Relaxed surfaces of SrTl5NbTiSe8 (Pc)

Miller indices refer to the conventional cell with roughly a = 11.0 Å, b = 9.5 Å, c = 9.3 Å, beta = 90.5°. A slab's termination, or an adsorbate's site, needn't be the most stable one. Unless it was free, the lattice is the bulk crystal's, which may come from another functional.

A (100) slab (2 Nb, 16 Se, 2 Sr, 2 Ti and 10 Tl atoms), relaxed in r2SCAN+rVV10 with the first 8 atoms held:
32
Lattice="9.2999 0 0 0 9.4569 0 0 0 25.1234" pbc="T T F"
Se 1.496 1.799 11.731
Se 6.146 7.658 11.731
Tl 5.436 4.45 12.326
Tl 0.786 5.007 12.326
Sr 3.932 0.327 13.126
Sr 8.582 9.13 13.126
Se 7.779 2.664 13.546
Se 3.129 6.793 13.546
Tl 5.595 4.597 7.793
Tl 0.946 4.86 7.793
Se 1.784 1.865 7.861
Se 6.434 7.592 7.861
Tl 8.564 1.335 9.537
Tl 3.914 8.122 9.537
Nb 2.905 2.462 9.896
Se 7.738 4.576 9.861
Se 3.089 4.881 9.861
Nb 7.555 6.995 9.896
Se 5.081 1.548 10.251
Se 0.431 7.908 10.251
Se 4.164 2.962 14.799
Se 8.814 6.495 14.799
Se 1.48 0.325 15.253
Ti 6.316 2.081 15.327
Ti 1.666 7.375 15.327
Se 6.13 9.132 15.253
Tl 0.485 3.528 15.8
Tl 5.135 5.929 15.8
Tl 3.642 0.247 17.424
Se 7.343 2.666 17.364
Se 2.693 6.791 17.364
Tl 8.292 9.21 17.424

A (100) slab (4 Nb, 32 Se, 4 Sr, 4 Ti and 20 Tl atoms), relaxed in r2SCAN+rVV10 with the first 28 atoms held:
64
Lattice="9.4569 0 0 0 18.5998 0 0 0 26.4925" pbc="T T F"
Se 7.658 3.154 11.731
Se 1.799 7.804 11.731
Se 7.658 12.454 11.731
Se 1.799 17.104 11.731
Tl 4.45 3.864 12.326
Tl 5.007 8.514 12.326
Tl 4.45 13.164 12.326
Tl 5.007 17.814 12.326
Sr 9.13 0.718 13.126
Sr 0.327 5.368 13.126
Sr 9.13 10.018 13.126
Sr 0.327 14.667 13.126
Se 2.664 1.521 13.546
Se 6.793 6.171 13.546
Se 2.664 10.821 13.546
Se 6.793 15.471 13.546
Se 6.512 0.439 14.99
Se 2.945 5.089 14.99
Se 6.512 9.739 14.99
Se 2.945 14.389 14.99
Se 9.13 3.106 15.235
Se 0.327 7.756 15.235
Se 9.13 12.406 15.235
Se 0.327 17.056 15.235
Ti 2.062 2.925 15.357
Ti 7.395 7.575 15.357
Ti 2.062 12.225 15.357
Ti 7.395 16.875 15.357
Tl 4.854 8.413 7.838
Se 7.531 2.703 7.894
Tl 4.547 3.59 7.861
Se 1.855 7.359 7.903
Se 1.662 16.275 7.947
Se 7.942 11.65 7.953
Tl 1.275 0.353 9.238
Tl 8.315 14.485 9.2
Tl 1.179 10.089 9.337
Tl 8.185 5.283 9.409
Se 4.914 6.19 9.941
Se 4.579 10.746 9.907
Se 4.537 1.581 10.041
Nb 6.939 1.663 9.968
Nb 2.493 6.339 9.959
Nb 6.983 10.914 9.987
Nb 2.54 15.525 10.02
Se 4.917 15.465 10.092
Se 1.577 4.161 10.387
Se 7.851 18.102 10.461
Se 7.874 8.749 10.557
Se 1.634 13.37 10.636
Tl 6.062 13.206 15.415
Tl 3.347 17.966 15.439
Tl 5.964 4.195 15.722
Tl 3.538 8.771 15.765
Tl 8.881 10.097 17.307
Tl 9.298 0.991 17.41
Se 2.693 1.735 17.356
Tl 0.334 5.619 17.407
Se 6.855 6.534 17.407
Tl 0.143 14.852 17.37
Se 6.702 15.888 17.417
Se 2.718 11.351 17.456
Tl 5.747 0.344 17.89
Tl 3.626 14.185 17.913

A (11-1) slab (4 Nb, 32 Se, 4 Sr, 4 Ti and 20 Tl atoms), relaxed in r2SCAN+rVV10 with the first 25 atoms held:
64
Lattice="13.2635 0 0 -6.0927 12.7054 0 0 0 26.0013" pbc="T T F"
Se 7.673 6.964 11.018
Se -2.04 9.763 11
Tl 7.139 3.331 11.234
Se 9.17 0.986 11.394
Se -0.85 2.932 11.413
Se 2.965 1.191 11.76
Tl 3.457 7.245 11.841
Tl -2.342 5.713 11.909
Se 1.791 9.952 11.936
Se 5.738 10.312 11.984
Tl -0.211 12.627 11.989
Tl 1.995 4.044 12.512
Tl -4.49 10.029 13.489
Sr 10.739 1.921 13.929
Se 8.688 4.325 13.908
Se 0.234 0.359 13.994
Se 4.951 4.143 14.085
Tl 6.925 6.976 14.171
Tl -0.381 8.585 14.24
Tl 3.476 10.669 14.635
Se -1.756 11.431 14.584
Se 7.672 0.746 14.685
Se -0.853 4.54 14.795
Se 2.91 7.441 14.998
Se -3.224 7.68 15.426
Tl 2.006 6.744 7.915
Se 1.959 1.135 8.122
Se 0.558 9.834 8.175
Se 11.461 0.912 8.342
Tl 0.038 3.505 8.335
Sr -2.165 11.485 8.481
Tl 6.116 5.373 8.587
Se 4.729 8.236 8.791
Se 8.129 10.208 8.852
Se 5.657 1.238 9.025
Tl -3.346 7.477 8.998
Se 9.457 4.281 9.309
Tl 3.371 11.367 9.356
Ti 3.541 2.107 9.627
Se 3.421 4.504 9.727
Ti 10.561 2.308 10.009
Nb 6.554 8.948 10.181
Nb 0.176 9.046 10.407
Se 0.414 6.656 10.477
Sr 0.268 0.105 10.624
Tl 2.997 1.742 15.286
Ti 10.246 5.301 15.448
Ti 4.072 5.497 15.821
Nb 0.07 12.162 16.033
Se 6.964 9.862 16.192
Nb 6.832 12.274 16.191
Sr 7.003 3.278 16.365
Se 10.799 0.502 16.766
Se 1.147 10.179 16.8
Tl 0.684 6.479 16.868
Se 2.593 4.268 17.167
Se 5.963 6.115 17.196
Tl -3.067 10.648 17.387
Se 9.67 4.446 17.588
Tl 4.37 8.723 17.561
Se 1.321 0.442 17.672
Se 5.321 0.915 17.712
Tl -0.649 3.071 17.673
Tl 8.7 7.259 18.119
